Relaxed structures from a DFT study of the etch step (*O)2SiF2 + CF4(g) → (*O)SiF3 + *OCF3 (CF4 breaking the Si-O back bond) on α-quartz SiO2(0001) with 9.7 F per nm²

They can include metastable forms, forms that only their symmetry keeps from distorting, and reference structures, such as a clean host or a free molecule. Many lattices were held, and may come from another functional. Learned potentials proposed many of the starting structures, and made any amorphous part.

A slab (1 C, 18 F, 14 H, 70 O and 35 Si atoms), relaxed in r2SCAN+rVV10 with the first 56 atoms held:
138
Lattice="12.8783 0 0 -6.4392 11.153 0 0 0 25" pbc="T T F"
O 4.898 0.035 6
H 0.004 0.703 6.009
O 0.299 1.628 6
H 8.283 2.296 6.009
O 8.578 3.221 6
H 3.683 3.89 6.009
O 3.978 4.815 6
H -0.916 5.483 6.009
O -0.621 6.408 6
H 7.363 7.076 6.009
O 7.658 8.001 6
H 2.764 8.669 6.009
O 3.058 9.595 6
H -1.836 10.263 6.009
H 6.634 0.006 6.192
H 2.035 1.599 6.192
H 10.314 3.192 6.192
H 5.714 4.786 6.192
H 1.115 6.379 6.192
H -3.484 7.972 6.192
H 4.794 9.565 6.192
O 7.541 0.274 6.441
O 2.942 1.867 6.441
O -1.658 3.46 6.441
O 6.621 5.053 6.441
O 2.022 6.647 6.441
O -2.578 8.24 6.441
O 5.701 9.833 6.441
Si 4.106 0.968 7.098
Si -0.493 2.562 7.098
Si 7.786 4.155 7.098
Si 3.187 5.748 7.098
Si -1.413 7.341 7.098
Si 6.866 8.935 7.098
Si 2.267 10.528 7.098
O 9.677 0.513 7.697
O 5.077 2.107 7.697
O 0.478 3.7 7.697
O 8.757 5.293 7.697
O 4.157 6.887 7.697
O -0.442 8.48 7.697
O -5.042 10.073 7.697
O -0.869 1.538 8.291
O 7.41 3.131 8.291
O 2.81 4.724 8.291
O -1.789 6.317 8.291
O 6.49 7.911 8.291
O 1.891 9.504 8.291
O -2.709 11.097 8.291
Si 10.744 0.739 8.89
Si 6.144 2.333 8.89
Si 1.545 3.926 8.89
Si -3.054 5.519 8.89
Si 5.225 7.113 8.89
Si 0.625 8.706 8.89
Si -3.974 10.299 8.89
O 10.344 4.087 9.421
O 6.605 0.911 9.482
O 2.091 2.531 9.489
O 5.66 5.698 9.533
O 1.108 7.299 9.524
O -3.48 8.886 9.502
O 4.826 10.482 9.452
O 9.99 1.54 10.059
O 5.459 3.173 10.101
O 0.794 4.748 10.054
O 9.151 6.346 10.102
O 4.582 7.973 10.11
O -0.086 9.547 10.084
O -4.621 11.149 10.108
Si 9.963 3.053 10.6
Si 1.771 1.5 10.692
Si 5.392 4.657 10.747
Si 0.742 6.228 10.686
Si -3.785 7.845 10.706
Si 4.554 9.481 10.685
Si -0.11 11.038 10.698
O 8.485 3.376 11.141
O 0.292 1.762 11.263
O -0.725 6.503 11.297
O 7.613 8.08 11.3
O 3.11 9.73 11.349
O 4.902 0.158 11.418
O 3.946 4.858 11.447
O 7.478 0.106 11.804
O 11.03 3.188 11.785
O 5.709 9.776 11.791
O 2.858 1.719 11.881
O 6.526 4.883 11.889
O 1.805 6.322 11.89
O -2.717 8.044 11.906
Si -0.521 2.546 12.418
Si 7.879 4.172 12.407
Si 4.215 1.126 12.511
Si -1.397 7.339 12.513
Si 6.844 8.865 12.482
Si 2.324 10.573 12.483
Si 3.065 5.603 12.588
O 5.226 2.281 13.032
O 0.342 3.778 12.979
O 8.949 5.213 13.01
O 9.7 0.573 13.106
O -0.376 8.459 13.07
O 3.881 6.784 13.294
O -4.954 9.659 13.416
O 6.155 7.85 13.505
O -0.808 1.501 13.611
O 7.623 3.121 13.6
O 1.903 9.592 13.683
O 3.866 0.224 13.841
O 2.624 4.581 13.772
O -1.749 6.369 13.757
Si 10.855 0.665 14.224
Si 6.381 2.312 14.176
Si -2.828 5.264 14.191
Si 0.715 8.68 14.238
F -2.125 3.856 14.335
Si 1.2 4.054 14.307
Si 5.101 6.978 14.302
F 8.442 7.337 14.424
F 6.821 0.836 14.503
F 4.933 10.378 14.598
F 5.749 5.596 14.689
F 1.36 7.322 14.683
Si -4.387 8.884 14.725
F -2.866 9.096 15.014
C 3.607 0.648 15.09
F 1.318 2.742 15.148
F 3.628 1.984 15.188
F 0.463 5.06 15.25
F 2.38 0.243 15.473
F 10.293 1.309 15.533
F 5.931 2.964 15.52
F 0.047 9.319 15.496
F 9.497 5.487 15.636
F 4.642 7.672 15.624
F 4.487 0.175 15.963
F -5.261 9.13 15.993

A slab (1 C, 18 F, 14 H, 70 O and 35 Si atoms), relaxed in r2SCAN+rVV10 with the first 56 atoms held:
138
Lattice="12.8783 0 0 -6.4392 11.153 0 0 0 25" pbc="T T F"
O 4.898 0.035 6
H 0.004 0.703 6.009
O 0.299 1.628 6
H 8.283 2.296 6.009
O 8.578 3.222 6
H 3.683 3.89 6.009
O 3.978 4.815 6
H -0.916 5.483 6.009
O -0.621 6.408 6
H 7.363 7.076 6.009
O 7.658 8.001 6
H 2.764 8.669 6.009
O 3.058 9.595 6
H -1.836 10.263 6.009
H 6.634 0.006 6.192
H 2.035 1.599 6.192
H 10.314 3.192 6.192
H 5.714 4.786 6.192
H 1.115 6.379 6.192
H -3.484 7.972 6.192
H 4.794 9.565 6.192
O 7.541 0.274 6.441
O 2.942 1.867 6.441
O -1.658 3.46 6.441
O 6.621 5.054 6.441
O 2.022 6.647 6.441
O -2.578 8.24 6.441
O 5.701 9.833 6.441
Si 4.106 0.968 7.098
Si -0.493 2.562 7.098
Si 7.786 4.155 7.098
Si 3.186 5.748 7.098
Si -1.413 7.342 7.098
Si 6.866 8.935 7.098
Si 2.267 10.528 7.098
O 9.677 0.514 7.697
O 5.077 2.107 7.697
O 0.478 3.7 7.697
O 8.757 5.293 7.697
O 4.157 6.887 7.697
O -0.442 8.48 7.697
O -5.042 10.073 7.697
O -0.869 1.538 8.291
O 7.41 3.131 8.291
O 2.81 4.724 8.291
O -1.789 6.317 8.291
O 6.49 7.911 8.291
O 1.891 9.504 8.291
O -2.709 11.097 8.291
Si 10.744 0.739 8.89
Si 6.144 2.333 8.89
Si 1.545 3.926 8.89
Si -3.054 5.519 8.89
Si 5.224 7.113 8.89
Si 0.625 8.706 8.89
Si -3.974 10.299 8.89
O 6.653 0.911 9.453
O 2.044 2.503 9.463
O 10.305 4.112 9.509
O 5.711 5.686 9.458
O 1.092 7.288 9.508
O -3.434 8.913 9.514
O 4.819 10.493 9.513
O 10.017 1.574 10.07
O 5.453 3.153 10.099
O 0.843 4.72 10.086
O 9.153 6.408 10.095
O 4.532 7.949 10.09
O -0.109 9.535 10.067
O -4.657 11.142 10.098
Si -0.156 11.038 10.642
Si 1.714 1.492 10.676
Si 9.96 3.06 10.691
Si 5.373 4.663 10.66
Si 0.766 6.212 10.671
Si 4.509 9.444 10.709
Si -3.682 7.897 10.752
O 4.811 0.212 11.22
O 3.894 4.897 11.247
O 0.249 1.74 11.3
O 8.486 3.342 11.287
O -0.721 6.34 11.264
O 3.05 9.742 11.333
O 7.833 8.312 11.502
O 7.35 0.047 11.831
O 6.452 4.905 11.835
O 2.805 1.749 11.854
O -1.836 3.211 11.881
O 1.841 6.383 11.858
O -2.527 8.043 11.882
O 5.625 9.585 11.866
Si 4.115 1.026 12.427
Si 7.766 4.209 12.449
Si -0.534 2.491 12.502
Si 3.136 5.65 12.463
Si -1.317 7.181 12.507
Si 2.234 10.556 12.472
Si 6.852 8.881 12.647
O 9.522 0.658 13.046
O 8.767 5.338 13.02
O 5.154 2.023 13.148
O 4.07 6.783 13.109
O -0.138 8.086 13.099
O 0.392 3.622 13.177
O 11.958 1.411 13.643
O 2.785 4.57 13.605
O 6.444 7.621 13.566
O -2.885 11.122 13.563
O 7.375 3.283 13.7
O -1.786 6.23 13.721
O 1.907 9.555 13.693
O -5.425 9.945 13.722
F -0.835 10.381 13.773
Si 10.682 0.591 14.162
Si -3.038 5.374 14.222
Si 5.207 6.876 14.235
Si 0.93 8.419 14.247
Si 6.261 2.307 14.295
Si 1.569 3.767 14.264
F 4.573 10.21 14.304
C -2.039 10.513 14.389
F 10.318 3.922 14.6
F 1.748 7.123 14.611
F 2.093 2.355 14.708
F 5.671 5.447 14.694
F -2.474 9.288 14.702
F 7.041 1.029 14.766
Si -5.32 9.928 15.339
F 4.625 0.032 15.515
F 10.206 1.127 15.548
F 5.543 2.898 15.55
F 1.019 4.496 15.534
F 9.211 6.004 15.505
F 4.685 7.632 15.501
F 0.258 8.852 15.595
F -4.869 8.514 15.841
F -4.313 11.012 15.833
F 6.227 10.28 16.084
